Relaxed point defects in MgNaGeSe3 (C2/m)

Each is one defect in a periodic cell, named by the atoms that it adds and removes. Nearby atoms may have rearranged, and its site needn't be the most stable one. Unless it was free, the lattice is the bulk crystal's, which may come from another functional.

Mg in place of one Se atom (Ge8Mg9Na8Se23, charge -2), relaxed in r2SCAN+rVV10:
48
Lattice="-5.5403 5.7911 7.5003 -5.5403 -5.7911 7.5003 7.7187 5.7911 7.4828" pbc="T T T"
Ge -0.072 -0.003 1.16
Na -1.156 1.907 3.815
Se 0.083 3.804 5.627
Se -3.363 -1.88 5.833
Se 0.072 0 5.84
Se -3.356 1.89 5.839
Ge -2.133 0.001 6.776
Mg -2.158 3.917 7.006
Mg 4.36 3.839 7.461
Mg -5.439 -1.879 7.596
Mg -5.438 1.883 7.595
Mg 1.011 2.06 7.553
Se -1.208 2.618 9.038
Se 2.314 3.796 9.118
Ge 0.778 5.787 9.099
Se -4.458 0.003 9.246
Ge -1.871 -0.001 9.23
Mg -2.128 5.814 9.207
Se -4.39 -3.894 9.288
Se -4.392 3.89 9.288
Se 5.393 5.789 9.252
Na -3.272 -1.915 11.198
Na -3.262 1.92 11.198
Na 3.256 2.118 11.165
Na 0.15 3.711 11.241
Na 0.15 7.874 11.236
Na -6.693 3.88 11.316
Se -8.941 0 12.892
Se -5.45 1.989 13.127
Se -2.253 3.801 13.217
Se 1.146 5.792 13.245
Se -2.253 7.78 13.21
Se 1.049 2.054 13.333
Se 1.049 9.526 13.331
Se -2.258 0 13.367
Ge -1.147 5.791 13.816
Ge -4.577 -0.001 14.133
Mg -7.701 1.885 14.488
Mg -1.181 1.95 14.967
Mg -4.53 3.729 15.054
Ge -1.163 5.791 16.183
Se -6.759 3.167 16.534
Se -3.231 1.992 16.621
Se 0.014 3.788 16.696
Se 0.014 7.793 16.693
Se -3.487 5.791 16.765
Na -2.282 3.669 18.665
Ge -3.41 5.79 21.265

Mg in place of one Se atom (Ge8Mg9Na8Se23, charge +3, atomic moments summing to 0.5 μB), loosely relaxed in r2SCAN+rVV10:
48
Lattice="-5.5403 5.7911 7.5003 -5.5403 -5.7911 7.5003 7.7187 5.7911 7.4828" pbc="T T T"
Ge -0.018 0.194 1.458
Na -1.375 2.156 3.795
Se 0.014 0.028 5.66
Se -0.03 3.799 5.739
Se -3.427 -2.054 5.762
Se -3.434 2.052 5.81
Ge -2.324 -0.005 6.216
Mg 1.061 1.98 7.447
Mg -2.188 3.831 7.493
Mg 4.429 4 7.557
Ge -2.222 -0.022 8.571
Ge 1.106 5.835 8.694
Se -1.204 -2.089 9.116
Se -4.529 -0.035 9.172
Se -1.103 1.973 9.154
Se 2.229 3.796 9.154
Se -1.254 5.812 9.233
Se 5.384 5.829 9.405
Se -4.341 3.972 9.472
Na -3.388 -1.886 11.153
Na -3.265 1.801 11.17
Na 3.244 1.953 11.189
Na -6.793 3.686 11.225
Na 0.092 3.684 11.179
Na 0.053 8.098 11.266
Mg -3.307 5.485 11.405
Se -2.424 7.602 12.931
Se 1.154 5.933 12.998
Se -2.238 3.799 13.109
Se -2.143 -0.047 13.241
Se -5.436 2.046 13.171
Se -8.781 0.014 13.307
Se 1.031 2.034 13.357
Se 1.115 9.709 13.489
Ge -1.08 5.807 13.693
Ge -4.442 -0.006 13.824
Mg -7.534 1.973 14.723
Mg 2.066 4.13 14.717
Mg -1.138 1.847 15.026
Mg -4.459 3.837 14.985
Mg 2.155 7.7 14.976
Ge -1.128 5.805 16.056
Se 0.034 3.799 16.552
Se -0.023 7.815 16.591
Se -3.305 2.06 16.683
Se -3.413 5.806 16.651
Na -2.299 3.892 18.749
Ge -3.294 5.936 21.518

Mg in place of one Se atom (Ge8Mg9Na8Se23, charge +1, atomic moments summing to 0.6 μB), relaxed in r2SCAN+rVV10:
48
Lattice="-5.5403 5.7911 7.5003 -5.5403 -5.7911 7.5003 7.7187 5.7911 7.4828" pbc="T T T"
Ge 0.174 0.455 1.659
Na -1.431 2.073 3.842
Se 0.217 -0.012 5.733
Se -0.033 3.772 5.728
Se -3.537 -2.218 5.86
Ge -2.394 -0.035 5.871
Se -3.536 2.147 5.862
Mg 1.086 1.968 7.439
Mg -2.241 3.826 7.511
Mg -5.562 1.988 7.563
Mg 4.462 3.998 7.555
Ge -2.241 -0.036 8.287
Ge 1.1 5.832 8.677
Se -1.203 -2.058 9.053
Se -4.504 -0.044 9.098
Se -1.11 1.923 9.067
Se 2.232 3.806 9.164
Se -1.246 5.814 9.251
Se 5.463 5.838 9.329
Se -4.364 3.972 9.436
Na -3.42 -1.945 11.057
Na -3.278 1.798 11.081
Na 3.214 1.902 11.249
Na 0.08 3.634 11.167
Na -6.806 3.767 11.232
Na 0.065 8.145 11.268
Mg -3.428 5.494 11.42
Se 1.168 5.94 13.02
Se -2.302 7.722 13.023
Se -2.194 3.802 13.08
Se -2.179 -0.041 13.216
Se -5.446 2.046 13.156
Se -8.781 -0.009 13.333
Se 0.998 1.977 13.366
Se 1.102 9.752 13.534
Ge -1.066 5.82 13.697
Ge -4.468 -0.016 13.798
Mg -7.547 1.933 14.746
Mg 2.02 4.088 14.728
Mg -1.099 1.813 15.03
Mg -4.458 3.844 14.969
Ge -1.104 5.793 16.072
Se 0.026 3.776 16.595
Se -3.304 2.06 16.669
Se -3.386 5.793 16.678
Se -0.035 7.811 16.651
Na -2.326 3.924 18.81
Ge -3.27 5.938 21.731

Mg in place of one Se atom (Ge8Mg9Na8Se23, charge -1, atomic moments summing to 0.4 μB), relaxed in r2SCAN+rVV10:
48
Lattice="-5.5403 5.7911 7.5003 -5.5403 -5.7911 7.5003 7.7187 5.7911 7.4828" pbc="T T T"
Ge -0.067 -0.001 1.18
Na -1.143 1.908 3.805
Se 0.066 3.792 5.622
Se -3.394 -1.845 5.782
Se 0.072 -0.003 5.837
Se -3.39 1.859 5.794
Ge -2.139 0.004 6.739
Mg -2.187 3.786 6.981
Mg 4.351 3.848 7.475
Mg -5.452 -1.862 7.576
Mg -5.449 1.869 7.581
Mg 1.037 2.057 7.552
Se -1.191 2.621 9.039
Ge 0.718 5.789 9.01
Se 2.269 3.849 9.14
Se -4.477 0 9.244
Ge -1.912 -0.003 9.197
Se -4.296 -3.928 9.269
Se -4.278 3.938 9.269
Mg -2.175 5.825 9.29
Se 5.403 5.785 9.278
Na -3.274 -1.92 11.198
Na -3.267 1.922 11.197
Na 3.259 2.101 11.168
Na 0.163 3.697 11.262
Na -6.669 3.874 11.299
Na 0.169 7.891 11.264
Se -8.872 0.002 13.035
Se -5.467 1.999 13.122
Se -2.257 3.79 13.232
Se 1.126 5.793 13.226
Se -2.259 7.789 13.224
Se 1.067 2.047 13.345
Se 1.07 9.537 13.349
Se -2.264 -0.001 13.359
Ge -1.158 5.791 13.811
Ge -4.573 -0.002 14.068
Mg -7.731 2.018 14.458
Mg -1.187 1.94 14.981
Mg -4.503 3.726 15.059
Ge -1.154 5.79 16.176
Se -6.74 3.143 16.537
Se -3.267 1.937 16.648
Se -0.003 3.77 16.698
Se -0.004 7.812 16.695
Se -3.467 5.789 16.785
Na -2.276 3.694 18.673
Ge -3.394 5.794 21.299

Ge in place of one Na atom (Ge9Mg8Na7Se24, charge +1), relaxed in r2SCAN+rVV10:
48
Lattice="-5.5403 5.7911 7.5003 -5.5403 -5.7911 7.5003 7.7187 5.7911 7.4828" pbc="T T T"
Ge 0.017 -0.018 1.227
Ge -1.128 2.108 3.761
Se 0.033 0.054 5.58
Se -3.306 2.013 5.638
Se -0.04 3.78 5.726
Se -3.369 -2.039 5.786
Ge -2.241 -0.018 6.251
Mg -5.514 -1.941 7.524
Mg 1.097 1.918 7.469
Mg 4.356 3.805 7.47
Mg -2.249 3.859 7.458
Ge -2.196 0.015 8.612
Ge 1.074 5.764 8.626
Se -1.064 -1.995 9.147
Se -1.079 2.025 9.134
Se -4.393 3.749 9.19
Se 2.216 3.771 9.163
Se -1.206 5.786 9.241
Se -4.442 -3.783 9.318
Se -4.474 0.006 9.251
Se 5.462 5.835 9.38
Na -3.239 -1.989 11.241
Na -3.298 2.023 11.229
Na 3.248 2.026 11.237
Na -6.649 3.75 11.241
Na -0.02 3.764 11.235
Na -0.037 7.796 11.235
Se -8.833 0.004 13.221
Se -2.148 -0.008 13.2
Se -5.571 2.025 13.246
Se 1.159 5.787 13.233
Se 1.029 2.024 13.33
Se -2.261 3.77 13.312
Se -2.283 7.748 13.284
Se 1.016 9.583 13.319
Ge -4.442 0.024 13.761
Ge -1.123 5.764 13.85
Mg -7.72 1.949 14.97
Mg -1.143 1.915 15.007
Mg -4.402 3.801 15.002
Mg 2.112 7.741 15.009
Ge -1.147 5.806 16.215
Se -3.311 1.956 16.695
Se -0.024 7.813 16.729
Se -0.006 3.775 16.754
Se -3.444 5.782 16.768
Na -2.366 3.808 18.725
Ge -3.391 5.805 21.351

Ge in place of one Na atom (Ge9Mg8Na7Se24, charge +3), relaxed in r2SCAN+rVV10:
48
Lattice="-5.5403 5.7911 7.5003 -5.5403 -5.7911 7.5003 7.7187 5.7911 7.4828" pbc="T T T"
Ge 0.079 -0.034 1.359
Ge -1.114 2.015 3.745
Se -0.065 0.199 5.337
Se -3.146 2.073 5.338
Se -0.053 3.798 5.612
Se -3.408 -2.081 5.755
Ge -2.308 -0.034 6.131
Mg 4.22 3.671 7.335
Mg 1.081 1.93 7.389
Mg -2.256 3.897 7.413
Mg -5.51 -1.897 7.573
Ge -2.199 0.039 8.506
Ge 1.043 5.73 8.575
Se -1.087 -2 9.029
Se -1.078 2.042 9.015
Se 2.183 3.749 9.116
Se -4.355 3.714 9.231
Se -1.246 5.83 9.156
Se -4.443 -0.006 9.265
Se -4.62 -3.718 9.661
Se 5.558 5.99 9.655
Na -3.017 -1.903 11.246
Na -3.161 2.012 11.212
Na -6.649 3.664 11.24
Na -0.024 3.744 11.233
Na -0.032 7.755 11.232
Na 3.109 2.009 11.256
Se -8.867 -0.003 13.225
Se -5.425 2.062 13.174
Se -2.317 7.633 13.206
Se -2.074 -0.005 13.253
Se -2.233 3.75 13.349
Se 1.2 5.829 13.303
Se 1.035 9.579 13.439
Se 1.027 2.042 13.455
Ge -4.394 0.01 13.691
Ge -1.087 5.729 13.893
Mg -7.531 1.947 14.746
Mg -1.13 1.94 15.084
Mg -4.278 3.683 15.118
Mg 1.943 7.737 15.223
Ge -1.198 5.802 16.271
Se -3.516 5.782 16.718
Se -3.279 1.85 16.758
Se -0.167 7.859 16.787
Se 0.009 3.806 16.853
Na -2.565 3.887 18.725
Ge -3.394 5.828 21.466

Ge in place of one Na atom (Ge9Mg8Na7Se24, charge -1), loosely relaxed in r2SCAN+rVV10:
48
Lattice="-5.5403 5.7911 7.5003 -5.5403 -5.7911 7.5003 7.7187 5.7911 7.4828" pbc="T T T"
Ge -0.014 0.015 1.224
Ge -1.078 2.089 4.159
Se 0.023 0.061 5.554
Se -3.392 1.932 5.722
Se -3.453 -2.032 5.825
Se -0.214 3.604 5.897
Ge -2.246 -0.079 6.307
Mg 1.103 1.916 7.499
Mg -2.302 3.854 7.514
Mg 4.386 3.9 7.468
Mg -5.529 -1.95 7.599
Ge 1.076 5.762 8.111
Ge -2.184 -0.002 8.674
Se 2.184 3.82 9.041
Se -1.142 5.768 9.113
Se -4.487 0.029 9.229
Se -1.096 2.01 9.205
Se -4.423 3.766 9.211
Se -4.399 -3.787 9.312
Se -1.106 -1.996 9.285
Se 5.447 5.743 9.346
Na -3.251 2.07 11.243
Na 3.234 2.061 11.181
Na 0.059 3.858 11.163
Na 0.013 7.681 11.17
Na -3.242 -1.91 11.323
Na -6.679 3.744 11.255
Ge -4.443 0.136 13.104
Se -8.842 -0.017 13.214
Se -1.838 0.055 13.318
Se 1.11 2.09 13.319
Se -2.257 3.766 13.319
Se 1.133 5.789 13.25
Se -2.283 7.778 13.27
Se 1.092 9.524 13.292
Se -5.701 2.31 13.44
Ge -1.159 5.78 13.824
Mg -7.755 1.933 15.026
Mg -1.121 1.886 15.045
Mg 2.107 7.741 15.042
Mg -4.367 3.747 15.126
Ge -1.141 5.773 16.184
Se -3.328 1.855 16.637
Se -0.048 7.8 16.719
Se -0.014 3.78 16.794
Se -3.445 5.765 16.775
Na -2.328 3.711 18.691
Ge -3.399 5.805 21.331

Ge in place of one Na atom (Ge9Mg8Na7Se24, charge -3), relaxed in r2SCAN+rVV10:
48
Lattice="-5.5403 5.7911 7.5003 -5.5403 -5.7911 7.5003 7.7187 5.7911 7.4828" pbc="T T T"
Ge 0.013 0.035 1.184
Ge -1.838 1.901 4.422
Se -3.334 -1.921 5.785
Se -0.319 3.291 5.853
Ge -1.845 0.022 6.007
Se -3.759 2.268 5.982
Mg 4.372 3.964 7.448
Mg -5.467 -1.879 7.488
Mg 1.082 1.805 7.54
Mg -2.298 3.837 7.528
Ge 1.061 5.708 8.157
Ge -2.182 0.068 8.41
Se 2.19 3.774 9.057
Se -1.143 5.785 9.137
Se -4.387 -3.761 9.193
Se -1.186 -1.962 9.224
Se -4.451 0.032 9.162
Se 5.452 5.736 9.249
Se -1.118 2 9.261
Se -4.44 3.807 9.289
Na -3.459 -2.008 11.232
Na 0.075 3.856 11.168
Na 0.004 7.775 11.157
Na -3.285 1.973 11.259
Na 3.351 2.1 11.26
Na -6.564 3.807 11.308
Ge -4.478 -0.074 13.169
Se -8.777 0.056 13.213
Se -2.063 3.662 13.247
Se 1.114 5.846 13.243
Se -2.221 7.879 13.234
Se -1.918 0.181 13.314
Se 1.163 2.092 13.286
Se 0.943 9.642 13.279
Se -5.671 2.089 13.369
Se -4.947 5.511 13.506
Ge -1.2 5.798 13.767
Mg -7.789 1.988 14.972
Mg -1.04 1.943 15.068
Mg 2.009 7.775 15.085
Mg -4.458 3.664 15.151
Ge -1.15 5.789 16.142
Se -3.322 1.842 16.636
Se 0.045 3.846 16.726
Se -0.066 7.832 16.715
Se -3.366 5.769 16.946
Na -2.265 3.777 18.729
Ge -3.346 5.805 21.292

Ge in place of one Na atom (Ge9Mg8Na7Se24, charge +2, atomic moments summing to 0.7 μB), relaxed in r2SCAN+rVV10:
48
Lattice="-5.5403 5.7911 7.5003 -5.5403 -5.7911 7.5003 7.7187 5.7911 7.4828" pbc="T T T"
Ge 0.031 -0.026 1.282
Ge -1.119 2.169 3.756
Se 0.004 0.106 5.499
Se -3.253 2.029 5.545
Se -0.043 3.787 5.682
Se -3.371 -2.066 5.773
Ge -2.256 -0.031 6.2
Mg 1.092 1.903 7.437
Mg -2.269 3.861 7.443
Mg -5.497 -1.936 7.534
Mg 4.32 3.787 7.461
Ge -2.194 0.019 8.571
Ge 1.054 5.743 8.607
Se -1.058 -1.991 9.111
Se -1.08 2.031 9.08
Se 2.193 3.755 9.14
Se -4.459 -0.007 9.246
Se -4.391 3.727 9.198
Se -1.227 5.79 9.21
Se -4.502 -3.76 9.427
Se 5.488 5.882 9.464
Na -3.255 2.025 11.219
Na 3.202 2.021 11.244
Na -6.643 3.737 11.24
Na -0.029 3.739 11.235
Na -0.031 7.772 11.239
Na -3.146 -1.967 11.253
Se -8.847 -0.003 13.229
Se -2.13 0 13.219
Se -5.539 2.038 13.22
Se -2.246 3.759 13.332
Se 1.178 5.788 13.257
Se -2.276 7.716 13.278
Se 1.028 2.029 13.384
Se 1.008 9.591 13.359
Ge -4.432 0.032 13.722
Ge -1.103 5.747 13.866
Mg -7.657 1.95 14.92
Mg -1.137 1.908 15.039
Mg -4.365 3.785 15.016
Mg 2.048 7.735 15.059
Ge -1.158 5.814 16.245
Se -3.317 1.919 16.698
Se -3.461 5.785 16.75
Se -0.002 3.783 16.791
Se -0.055 7.828 16.754
Na -2.447 3.823 18.718
Ge -3.392 5.811 21.396

Ge in place of one Na atom (Ge9Mg8Na7Se24, charge -2, atomic moments summing to 0.6 μB), loosely relaxed in r2SCAN+rVV10:
48
Lattice="-5.5403 5.7911 7.5003 -5.5403 -5.7911 7.5003 7.7187 5.7911 7.4828" pbc="T T T"
Ge 0.026 0.039 1.198
Ge -1.837 1.872 4.356
Se -0.203 3.449 5.726
Se -3.347 -1.966 5.774
Se -3.721 2.31 5.935
Se 0.525 -0.291 5.956
Ge -1.912 0.003 5.962
Mg -5.484 -1.899 7.486
Mg 1.087 1.827 7.477
Mg -2.263 3.876 7.482
Mg 4.375 3.896 7.465
Ge -2.187 0.066 8.371
Ge 1.071 5.736 8.427
Se 2.2 3.756 9.114
Se -4.386 -3.754 9.196
Se -1.16 -1.951 9.181
Se -4.442 0.029 9.167
Se -1.103 2.021 9.16
Se 5.442 5.748 9.216
Se -1.169 5.799 9.217
Se -4.425 3.805 9.263
Na -3.416 -1.983 11.227
Na -3.297 1.978 11.232
Na 0.031 3.789 11.197
Na -0.011 7.825 11.189
Na 3.332 2.069 11.262
Na -6.58 3.793 11.272
Se -8.771 0.077 13.222
Se -2.051 0.068 13.23
Se 1.13 5.824 13.221
Se -2.23 7.835 13.241
Se 1.106 2.041 13.292
Se -5.61 2.058 13.328
Se -2.107 3.663 13.272
Se 0.941 9.642 13.29
Ge -4.484 -0.063 13.516
Ge -1.172 5.778 13.773
Mg -1.051 1.932 15.039
Mg -7.788 2.002 14.97
Mg 2.038 7.762 15.066
Mg -4.416 3.716 15.157
Ge -1.13 5.782 16.141
Se -3.289 1.895 16.702
Se 0.036 3.827 16.732
Se -0.047 7.823 16.711
Se -3.37 5.786 16.887
Na -2.276 3.849 18.732
Ge -3.343 5.796 21.315

Ge in place of one Mg atom (Ge9Mg7Na8Se24, charge -2), loosely relaxed in r2SCAN+rVV10:
48
Lattice="-5.5403 5.7911 7.5003 -5.5403 -5.7911 7.5003 7.7187 5.7911 7.4828" pbc="T T T"
Ge 0.039 0 1.852
Na -1.121 1.961 3.701
Se -3.265 -2.041 5.64
Se 0.044 -0.001 5.747
Se -3.346 1.983 5.694
Se -0.066 3.79 5.743
Ge -2.263 -0.016 6.297
Mg 1.067 1.936 7.443
Ge -5.489 -2.009 7.497
Mg -2.218 3.85 7.459
Mg 4.402 3.872 7.451
Ge -2.251 0.012 8.668
Ge 1.115 5.79 8.674
Se -4.201 -3.562 9.039
Se -1.014 -1.95 9.149
Se -4.245 3.602 9.063
Se 5.085 5.747 9.114
Se -1.011 1.968 9.155
Se 2.149 3.713 9.182
Se -1.177 5.8 9.243
Se -4.487 0.074 9.386
Na -3.353 -1.977 11.19
Na -3.304 2.055 11.196
Na -6.63 3.783 11.153
Na -0.068 7.94 11.23
Na 3.232 1.904 11.275
Na -0.011 3.724 11.259
Se 1.083 5.921 12.941
Se -2.204 0.001 13.09
Se -5.57 2.01 13.244
Se -8.869 -0.007 13.331
Se -2.262 3.787 13.257
Se -2.319 7.803 13.257
Se 1.058 1.922 13.373
Se 1.068 9.638 13.378
Ge -1.111 5.81 13.734
Ge -4.452 -0.003 13.798
Mg -7.717 1.946 14.925
Mg -4.45 3.864 14.944
Mg 2.198 7.742 14.936
Mg -1.144 1.878 14.979
Ge -1.069 5.766 16.107
Se -3.381 2.071 16.678
Se -0.072 3.717 16.722
Se -3.36 5.79 16.707
Se 0.003 7.786 16.656
Na -2.338 3.862 18.807
Ge -3.364 5.773 21.84

Ge in place of one Mg atom (Ge9Mg7Na8Se24, charge -4), loosely relaxed in r2SCAN+rVV10:
48
Lattice="-5.5403 5.7911 7.5003 -5.5403 -5.7911 7.5003 7.7187 5.7911 7.4828" pbc="T T T"
Ge 0.111 0.027 1.84
Na -1.193 1.853 3.762
Se -0.052 3.777 5.685
Se -3.282 -1.941 5.776
Se -0.013 0.003 5.837
Se -3.298 1.942 5.798
Ge -2.261 -0.007 6.779
Mg 1.107 1.927 7.443
Mg 4.373 3.904 7.441
Mg -2.204 3.798 7.47
Ge -5.501 -1.866 7.612
Ge 1.064 5.806 8.656
Se -4.16 -3.456 9.097
Se -5.066 0.09 9.1
Se -0.881 2.097 9.08
Se -4.235 3.58 9.096
Se 2.214 3.788 9.14
Se 5.184 5.757 9.133
Se -1.232 5.805 9.213
Ge -2.214 -0.036 9.269
Na -3.414 -1.869 11.214
Na -3.325 1.97 11.156
Na -0.011 3.729 11.201
Na -6.699 3.913 11.229
Na -0.096 7.932 11.187
Na 3.21 1.968 11.337
Se 1.08 5.913 12.811
Se -2.221 0.014 13.148
Se -5.55 2.017 13.142
Se 0.945 1.743 13.209
Se -2.218 3.805 13.236
Se -8.857 0.002 13.338
Se -2.292 7.799 13.252
Se 1.077 9.6 13.422
Ge -4.503 -0.001 13.781
Ge -1.043 5.821 13.761
Mg -1.107 1.869 14.937
Mg -7.701 2.025 14.933
Mg -4.365 3.862 14.893
Mg 2.218 7.762 14.914
Ge -1.011 5.794 16.166
Se -6.328 3.69 16.517
Se -3.277 2.004 16.623
Se -3.327 5.785 16.678
Se -0.179 3.647 16.788
Se -0.175 7.932 16.751
Na -2.348 3.821 18.847
Ge -3.361 5.805 21.814

Ge in place of one Mg atom (Ge9Mg7Na8Se24, charge -1, atomic moments summing to 0.6 μB), relaxed in r2SCAN+rVV10:
48
Lattice="-5.5403 5.7911 7.5003 -5.5403 -5.7911 7.5003 7.7187 5.7911 7.4828" pbc="T T T"
Ge 0.015 -0.012 1.557
Na -1.114 1.972 3.707
Se -3.283 -2.044 5.686
Se 0.04 0.004 5.698
Se -3.358 1.994 5.736
Se -0.066 3.791 5.754
Ge -2.255 -0.011 6.297
Mg 1.081 1.946 7.448
Ge -5.515 -1.992 7.492
Mg -2.217 3.844 7.482
Mg 4.407 3.864 7.476
Ge -2.223 0.014 8.665
Ge 1.095 5.792 8.67
Se -4.28 -3.634 9.126
Se -4.302 3.642 9.132
Se -1.038 -1.972 9.157
Se -1.02 1.986 9.165
Se 2.194 3.754 9.18
Se 5.221 5.771 9.213
Se -1.194 5.794 9.261
Se -4.458 0.073 9.384
Na -3.342 -1.969 11.221
Na 3.252 1.936 11.248
Na -3.297 2.039 11.236
Na -0.001 3.749 11.243
Na -6.613 3.771 11.17
Na -0.073 7.901 11.22
Se 1.088 5.902 12.985
Se -2.191 0.003 13.164
Se -8.845 -0.007 13.29
Se 1.04 1.943 13.337
Se -5.582 2.01 13.259
Se -2.261 3.783 13.263
Se -2.306 7.811 13.265
Se 1.052 9.613 13.34
Ge -1.126 5.809 13.741
Ge -4.466 0 13.805
Mg -4.448 3.86 14.947
Mg 2.187 7.721 14.942
Mg -7.732 1.943 14.959
Mg -1.152 1.907 14.996
Ge -1.094 5.773 16.109
Se -3.36 2.042 16.679
Se -0.068 3.738 16.725
Se -3.381 5.794 16.716
Se 0.011 7.78 16.66
Na -2.319 3.824 18.776
Ge -3.361 5.773 21.621

Ge in place of one Mg atom (Ge9Mg7Na8Se24, charge -3, atomic moments summing to 0.6 μB), loosely relaxed in r2SCAN+rVV10:
48
Lattice="-5.5403 5.7911 7.5003 -5.5403 -5.7911 7.5003 7.7187 5.7911 7.4828" pbc="T T T"
Ge 0.045 0.011 1.531
Na -1.167 1.872 3.787
Se -0.046 3.788 5.678
Se -0.015 0.004 5.83
Se -3.297 -1.937 5.855
Se -3.318 1.954 5.85
Ge -2.246 0.017 6.824
Mg 1.116 1.952 7.431
Mg 4.391 3.885 7.438
Mg -2.207 3.819 7.479
Ge -5.519 -1.885 7.599
Ge 1.066 5.801 8.638
Se -4.951 0.019 9.129
Se -0.857 2.181 9.07
Se -4.31 3.634 9.146
Se 2.266 3.819 9.142
Se -4.247 -3.599 9.177
Se -1.228 5.811 9.22
Se 5.268 5.776 9.196
Ge -2.159 0.037 9.321
Na -3.363 -1.888 11.192
Na -3.306 2.005 11.194
Na 0 3.784 11.202
Na -6.685 3.897 11.248
Na -0.069 7.885 11.179
Na 3.232 2.024 11.309
Se 1.083 5.896 12.909
Se 0.917 1.77 13.149
Se -2.207 0.016 13.188
Se -5.564 2.021 13.171
Se -2.24 3.801 13.245
Se -8.846 0.008 13.281
Se -2.285 7.807 13.25
Se 1.066 9.565 13.367
Ge -4.501 0 13.77
Ge -1.083 5.813 13.777
Mg -1.121 1.902 14.94
Mg -4.407 3.862 14.927
Mg 2.184 7.71 14.939
Mg -7.717 2.009 14.962
Ge -1.061 5.783 16.171
Se -3.278 1.99 16.627
Se -6.4 3.676 16.561
Se -3.358 5.798 16.712
Se -0.111 7.888 16.712
Se -0.173 3.666 16.788
Na -2.334 3.766 18.82
Ge -3.375 5.79 21.58

Ge in place of one Se atom (Ge9Mg8Na8Se23, charge +2), loosely relaxed in r2SCAN+rVV10:
48
Lattice="-5.5403 5.7911 7.5003 -5.5403 -5.7911 7.5003 7.7187 5.7911 7.4828" pbc="T T T"
Ge 0.108 0.426 1.585
Na -1.399 2.065 3.783
Se 0.007 -0.016 5.674
Se -0.042 3.778 5.735
Se -3.446 -2.038 5.753
Se -3.443 2.052 5.818
Ge -2.337 -0.001 6.232
Mg 1.112 2.016 7.475
Mg -2.189 3.85 7.47
Mg 4.462 3.926 7.507
Ge -2.223 -0.028 8.59
Ge 1.143 5.832 8.656
Se -1.219 -2.109 9.105
Se -1.1 1.978 9.15
Se -4.532 -0.071 9.168
Se 2.241 3.821 9.2
Se -1.214 5.844 9.189
Se 5.432 5.786 9.314
Se -4.392 3.944 9.388
Na -3.472 -2.104 11.082
Na -3.306 1.829 11.132
Ge -3.466 5.574 11.137
Na 3.21 1.909 11.228
Na -6.808 3.731 11.204
Na 0.081 3.693 11.201
Na 0.053 8.112 11.274
Se -2.301 3.935 13.011
Se 1.121 5.931 13.012
Se -2.154 -0.008 13.174
Se -5.45 2.042 13.153
Se -2.265 7.905 13.229
Se -8.791 0.021 13.303
Se 1.03 2.003 13.365
Se 1.147 9.704 13.475
Ge -1.13 5.9 13.709
Ge -4.437 -0.016 13.782
Mg -7.556 1.958 14.695
Mg 2.026 4.1 14.706
Mg -1.093 1.776 15.033
Mg -4.464 3.836 14.963
Mg 2.11 7.67 14.954
Ge -1.127 5.779 16.073
Se -3.296 2.075 16.643
Se 0.02 3.771 16.57
Se -0.014 7.775 16.647
Se -3.424 5.794 16.663
Na -2.3 3.906 18.767
Ge -3.283 5.904 21.667

Ge in place of one Se atom (Ge9Mg8Na8Se23, charge +4), loosely relaxed in r2SCAN+rVV10:
48
Lattice="-5.5403 5.7911 7.5003 -5.5403 -5.7911 7.5003 7.7187 5.7911 7.4828" pbc="T T T"
Na -1.325 2.094 3.79
Se 0.003 -0.007 5.69
Se -0.045 3.824 5.724
Se -3.44 -2.021 5.762
Se -3.434 2.073 5.822
Ge -2.331 0.018 6.24
Mg -5.528 1.779 7.524
Mg 1.041 1.981 7.452
Mg -2.137 3.816 7.479
Mg 4.261 3.86 7.542
Ge -5.867 5.311 8.519
Ge -2.232 -0.018 8.596
Ge 1.102 5.842 8.696
Se -1.208 -2.077 9.147
Se -4.533 -0.103 9.209
Se -1.106 1.969 9.182
Se 2.153 3.786 9.19
Se -1.26 5.861 9.188
Se -4.312 3.812 9.428
Se 5.343 5.719 9.471
Na 3.28 2.033 11.123
Na 0.054 3.782 11.144
Na -3.376 -1.943 11.174
Na -3.23 1.727 11.212
Ge -3.406 5.72 11.192
Na -6.783 3.586 11.293
Na 0.092 8.198 11.337
Se -2.362 4.085 12.818
Se 1.148 5.976 13.002
Se -8.706 0.082 13.226
Se -5.389 2.081 13.202
Se -2.3 7.896 13.192
Se -2.13 0.002 13.282
Se 0.959 2.11 13.335
Ge -1.096 5.938 13.686
Se 1.17 9.793 13.712
Ge -4.442 0.006 13.83
Ge 2.35 0.348 13.858
Mg -7.506 2.038 14.722
Mg 2.062 4.159 14.714
Mg -4.503 3.867 15.047
Mg -1.131 1.724 15.141
Ge -1.141 5.761 16.049
Se 0.033 3.756 16.528
Se -0.015 7.767 16.588
Se -3.296 2.064 16.698
Se -3.412 5.8 16.685
Na -2.161 3.896 18.717

Ge in place of one Se atom (Ge9Mg8Na8Se23, charge -2), relaxed in r2SCAN+rVV10:
48
Lattice="-5.5403 5.7911 7.5003 -5.5403 -5.7911 7.5003 7.7187 5.7911 7.4828" pbc="T T T"
Ge -0.025 -0.002 1.133
Na -1.13 1.937 3.782
Se 0.005 3.807 5.657
Se -3.331 -1.94 5.847
Se 0.079 0.001 5.807
Se -3.333 1.938 5.842
Ge -2.151 0.001 6.668
Mg -2.235 3.991 7.244
Mg 1.021 2.055 7.534
Mg 4.407 3.848 7.457
Mg -5.47 -1.898 7.557
Mg -5.471 1.893 7.555
Ge 0.94 5.788 8.751
Ge -1.9 0.004 9.102
Se -1.161 2.559 9.143
Se 2.322 3.834 9.118
Se -4.449 -3.812 9.178
Se -4.448 3.808 9.173
Se 5.424 5.79 9.225
Se -4.422 -0.003 9.261
Ge -1.442 5.772 9.369
Na -3.297 -2.027 11.183
Na -3.303 2.024 11.179
Na 3.255 2.12 11.193
Na -6.668 3.851 11.282
Na 0.082 3.878 11.276
Na 0.069 7.7 11.268
Se -8.904 0.001 12.996
Se -2.122 0.002 13.17
Se -5.536 1.986 13.164
Se 1.043 2.052 13.273
Se -2.282 3.77 13.284
Se 1.12 5.791 13.285
Se -2.286 7.811 13.287
Se 1.04 9.525 13.27
Ge -1.2 5.791 13.822
Ge -4.413 0 13.867
Mg -7.774 1.795 14.762
Mg -1.136 1.942 14.958
Mg -4.519 3.736 15.035
Ge -1.19 5.789 16.185
Se -3.223 1.954 16.62
Se -6.702 3.252 16.644
Se -0.01 3.802 16.71
Se -0.006 7.774 16.708
Se -3.498 5.789 16.79
Na -2.288 3.67 18.695
Ge -3.424 5.788 21.249
